Relaxed point defects in Mg3B2N4 (Ccce)

Each is one defect in a periodic cell, named by the atoms that it adds and removes. Nearby atoms may have rearranged, and its site needn't be the most stable one. Unless it was free, the lattice is the bulk crystal's, which may come from another functional.

Li in place of one Mg atom (B24LiMg35N48, charge +1, atomic moments summing to 1.4 μB), loosely relaxed in r2SCAN:
108
Lattice="0 9.1144 0 -8.2342 4.5572 0 0 0 21.005" pbc="T T T"
Mg -5.488 4.556 -0.001
Mg -0.004 4.558 -0.002
Mg -2.749 9.115 -0.001
N -4.009 3.614 1.242
N -6.968 5.504 1.235
N -1.481 5.503 1.236
N -6.754 8.172 1.232
N -1.267 8.172 1.238
N -4.224 10.061 1.242
B -4.117 2.28 1.261
B -6.861 6.838 1.253
B -1.374 6.838 1.257
Mg -8.231 4.557 2.697
Mg -2.739 4.554 2.694
Mg -5.493 9.114 2.692
N -1.118 0.969 4.116
B -1.367 2.276 4.084
N -1.616 3.583 4.104
N -3.865 5.527 4.101
B -4.117 6.832 4.073
N -4.369 8.138 4.099
N -6.618 10.082 4.107
B -6.867 11.389 4.086
N -7.117 12.695 4.118
Mg -5.488 4.553 4.884
Mg -0.001 4.553 4.889
Mg -2.751 9.117 4.886
Mg -8.233 4.557 5.604
Mg -2.737 4.558 5.575
Mg -5.492 9.106 5.575
B -4.119 2.28 6.393
N -4.349 3.59 6.366
N -6.597 5.53 6.366
N -1.121 5.527 6.374
B -6.854 6.834 6.398
B -1.377 6.833 6.397
N -7.11 8.141 6.373
N -1.634 8.137 6.364
N -3.889 10.085 6.366
Mg -5.461 4.57 7.775
Mg 0 4.553 7.775
Mg -2.774 9.101 7.768
N -1.567 0.983 9.168
B -1.416 2.301 9.198
B -6.819 11.367 9.195
N -6.669 12.685 9.169
N -1.275 3.638 9.255
N -4.238 5.503 9.268
B -4.115 6.835 9.25
N -3.992 8.167 9.269
N -6.96 10.03 9.25
Mg -5.558 4.564 10.504
Mg -2.779 4.56 10.511
Mg -0.001 4.562 10.509
Mg -5.456 9.109 10.509
Mg -2.682 9.114 10.505
Li 0 9.11 10.526
N -4.244 3.611 11.735
N -3.993 10.063 11.734
B -4.118 2.28 11.752
N -6.68 5.542 11.839
N -1.282 5.479 11.755
B -1.418 6.817 11.808
B -6.822 6.861 11.813
N -1.558 8.137 11.834
N -6.958 8.199 11.759
Mg -5.462 4.548 13.223
Mg -0.006 4.561 13.222
Mg -2.779 9.121 13.227
N -1.637 0.975 14.633
B -1.38 2.279 14.599
N -1.123 3.585 14.627
N -4.353 5.522 14.637
B -4.122 6.831 14.607
N -3.89 8.141 14.635
N -7.112 10.085 14.625
B -6.855 11.391 14.599
N -6.596 12.694 14.633
Mg -8.233 4.556 15.393
Mg -2.739 4.555 15.424
Mg -5.492 9.121 15.423
Mg -5.491 4.558 16.117
Mg -0.003 4.558 16.11
Mg -2.753 9.11 16.111
B -4.118 2.281 16.926
N -3.865 3.587 16.898
N -7.119 5.533 16.88
N -1.619 5.531 16.894
B -6.867 6.839 16.914
B -1.369 6.838 16.914
N -6.617 8.146 16.893
N -1.12 8.144 16.88
N -4.37 10.09 16.898
Mg -2.739 4.558 18.308
Mg -5.491 9.114 18.308
Mg -8.232 13.669 18.301
B -1.373 2.276 19.743
B -4.117 6.833 19.739
B -6.861 11.391 19.745
N -1.266 0.941 19.762
N -1.48 3.61 19.763
N -4.01 5.499 19.757
N -4.224 8.168 19.757
N -6.754 10.056 19.765
N -6.968 12.725 19.764
Mg -8.233 4.556 21.003
Mg -2.745 4.557 21.002
Mg -5.483 9.115 21.002

Li in place of one Mg atom (B24LiMg35N48, atomic moments summing to 0.7 μB), loosely relaxed in r2SCAN:
108
Lattice="0 9.1144 0 -8.2342 4.5572 0 0 0 21.005" pbc="T T T"
N -4.003 3.619 1.235
N -6.968 5.506 1.234
N -1.481 5.504 1.223
B -1.376 6.839 1.247
N -6.753 8.174 1.23
N -1.271 8.173 1.232
N -4.22 10.065 1.237
B -4.111 2.285 1.255
B -6.86 6.84 1.251
Mg -2.73 4.56 2.681
Mg -5.486 9.12 2.687
Mg -0.005 9.115 2.688
N -1.117 0.973 4.119
B -1.362 2.28 4.077
N -1.607 3.588 4.09
N -3.856 5.54 4.079
B -4.11 6.845 4.063
N -4.366 8.15 4.103
N -6.608 10.091 4.102
B -6.864 11.396 4.078
N -7.12 12.701 4.107
Mg -5.481 4.56 4.856
Mg -8.232 9.124 4.879
Mg -2.747 9.122 4.899
Mg -2.729 4.571 5.548
Mg -8.227 4.559 5.599
Mg -5.49 9.116 5.575
N -4.335 3.593 6.324
N -6.584 5.544 6.34
B -4.108 2.284 6.378
N -1.119 5.538 6.364
B -6.852 6.845 6.38
B -1.376 6.845 6.401
N -7.12 8.15 6.364
N -1.632 8.15 6.38
N -3.884 10.087 6.375
Mg -5.421 4.588 7.733
Mg -0.038 4.527 7.773
Mg -2.777 9.114 7.8
N -6.574 12.613 9.083
N -1.556 0.948 9.222
B -1.418 2.27 9.211
N -1.29 3.608 9.239
B -4.142 6.83 9.244
B -6.798 11.311 9.158
N -4.247 5.497 9.256
N -4.028 8.163 9.272
N -6.985 9.985 9.255
Mg -5.572 4.546 10.482
Mg -0.006 4.458 10.515
Mg -2.779 4.556 10.481
Mg -2.693 9.051 10.515
Mg -5.467 9.08 10.557
Li -0.073 0.099 10.793
N -4.241 3.601 11.708
N -1.264 5.452 11.727
N -3.987 10.053 11.734
B -4.11 11.385 11.737
N -6.691 5.507 11.819
B -6.818 6.829 11.811
B -1.418 6.787 11.814
N -6.95 8.168 11.778
N -1.578 8.102 11.873
Mg -5.459 4.554 13.197
Mg -8.215 9.107 13.212
Mg -2.78 9.119 13.234
N -1.639 0.984 14.634
B -1.378 2.287 14.6
N -1.116 3.592 14.623
N -4.348 5.525 14.62
B -4.12 6.835 14.604
N -3.89 8.144 14.648
N -7.11 10.091 14.626
B -6.851 11.397 14.594
N -6.592 12.7 14.619
Mg -8.233 4.558 15.383
Mg -2.736 4.561 15.413
Mg -5.493 9.125 15.427
Mg -5.486 4.563 16.095
Mg -0.001 4.566 16.105
Mg -2.75 9.118 16.112
B -4.116 2.29 16.921
N -3.863 3.595 16.887
N -7.114 5.533 16.87
N -1.62 5.534 16.889
B -6.867 6.839 16.907
B -1.368 6.84 16.909
N -6.62 8.147 16.891
N -1.115 8.146 16.875
N -4.368 10.098 16.899
Mg -8.225 4.555 18.292
Mg -2.741 4.562 18.303
Mg -5.493 9.119 18.3
B -1.369 2.274 19.732
B -4.122 6.838 19.733
B -6.86 11.393 19.74
N -1.26 0.94 19.75
N -1.477 3.609 19.752
N -4.015 5.504 19.751
N -4.228 8.172 19.753
N -6.752 10.058 19.761
N -6.967 12.727 19.759
Mg -8.233 4.557 20.999
Mg -5.489 4.556 20.999
Mg -2.743 4.559 20.985
Mg -0.003 4.561 20.994
Mg -5.484 9.119 21.001
Mg -2.747 9.116 20.993

Li in place of one Mg atom (B24LiMg35N48, charge -1), loosely relaxed in r2SCAN:
108
Lattice="0 9.1144 0 -8.2342 4.5572 0 0 0 21.005" pbc="T T T"
Mg -5.504 4.568 0.014
Mg -0.017 4.577 0.026
Mg -5.496 9.135 0.004
Mg -2.755 9.131 0.014
B -4.123 2.309 1.238
N -4.017 3.642 1.219
N -6.977 5.536 1.185
N -1.502 5.52 1.218
B -6.87 6.866 1.23
B -1.39 6.854 1.234
N -6.763 8.201 1.229
N -1.283 8.185 1.204
N -4.231 10.09 1.205
Mg -0.009 0.031 2.735
Mg -2.773 4.588 2.73
Mg -5.481 9.146 2.718
N -1.19 1.025 4
B -1.406 2.327 4.033
B -6.839 11.41 4.034
N -7.055 12.712 3.997
N -1.631 3.646 4.111
N -3.911 5.561 4.115
B -4.123 6.875 4.094
N -4.335 8.189 4.108
N -6.614 10.091 4.116
Mg -5.563 4.588 4.925
Mg -0.007 4.583 4.925
Mg -2.681 9.148 4.926
Li -0.003 0.029 5.551
Mg -2.763 4.593 5.588
Mg -5.478 9.134 5.593
B -4.121 2.305 6.43
N -4.374 3.611 6.4
N -1.137 5.541 6.413
N -6.598 5.563 6.407
B -6.86 6.856 6.421
B -1.379 6.861 6.421
N -7.102 8.176 6.397
N -1.643 8.153 6.39
N -3.87 10.112 6.417
Mg -5.533 4.57 7.778
Mg -0.004 4.565 7.784
Mg -2.714 9.123 7.783
N -1.472 0.945 9.316
B -1.365 2.276 9.274
N -1.262 3.61 9.282
N -4.225 5.498 9.295
B -4.113 6.831 9.266
N -4.003 8.164 9.29
N -6.962 10.052 9.292
B -6.858 11.386 9.271
N -6.753 12.718 9.299
Mg -5.485 4.544 10.511
Mg -2.737 4.547 10.482
Mg -8.225 9.097 10.507
Mg -5.49 9.098 10.487
Mg -2.736 9.095 10.513
Mg -8.228 13.657 10.5
N -4.214 3.591 11.756
N -6.744 5.483 11.783
N -1.257 5.482 11.771
B -6.853 6.817 11.793
B -1.367 6.816 11.789
N -6.964 8.151 11.769
N -1.477 8.15 11.774
N -4.004 10.036 11.771
B -4.108 11.371 11.779
Mg -5.476 4.529 13.203
Mg -8.23 9.089 13.206
Mg -2.743 9.088 13.213
N -1.616 0.944 14.632
B -1.361 2.248 14.602
N -1.107 3.554 14.629
N -4.36 5.495 14.632
B -4.108 6.801 14.605
N -3.858 8.107 14.634
N -7.105 10.055 14.627
B -6.85 11.36 14.596
N -6.597 12.665 14.622
Mg -2.732 4.526 15.403
Mg -5.479 9.085 15.411
Mg -8.223 13.637 15.402
Mg -5.486 4.524 16.105
Mg -8.227 9.089 16.105
Mg -2.739 9.087 16.106
N -3.852 3.563 16.884
N -7.11 5.505 16.874
N -1.621 5.503 16.878
B -6.856 6.81 16.909
B -1.366 6.808 16.909
N -6.606 8.116 16.886
N -1.113 8.113 16.882
N -4.361 10.067 16.879
B -4.106 11.372 16.911
Mg -2.744 4.546 18.315
Mg -5.493 9.107 18.303
Mg -8.233 13.655 18.302
N -1.27 0.94 19.716
B -1.373 2.275 19.718
N -4.017 5.505 19.732
B -4.128 6.84 19.726
N -6.763 10.056 19.732
B -6.867 11.391 19.72
N -6.974 12.725 19.741
N -1.48 3.609 19.751
N -4.241 8.173 19.754
Mg -0.008 0.009 20.999
Mg -2.749 4.567 20.995
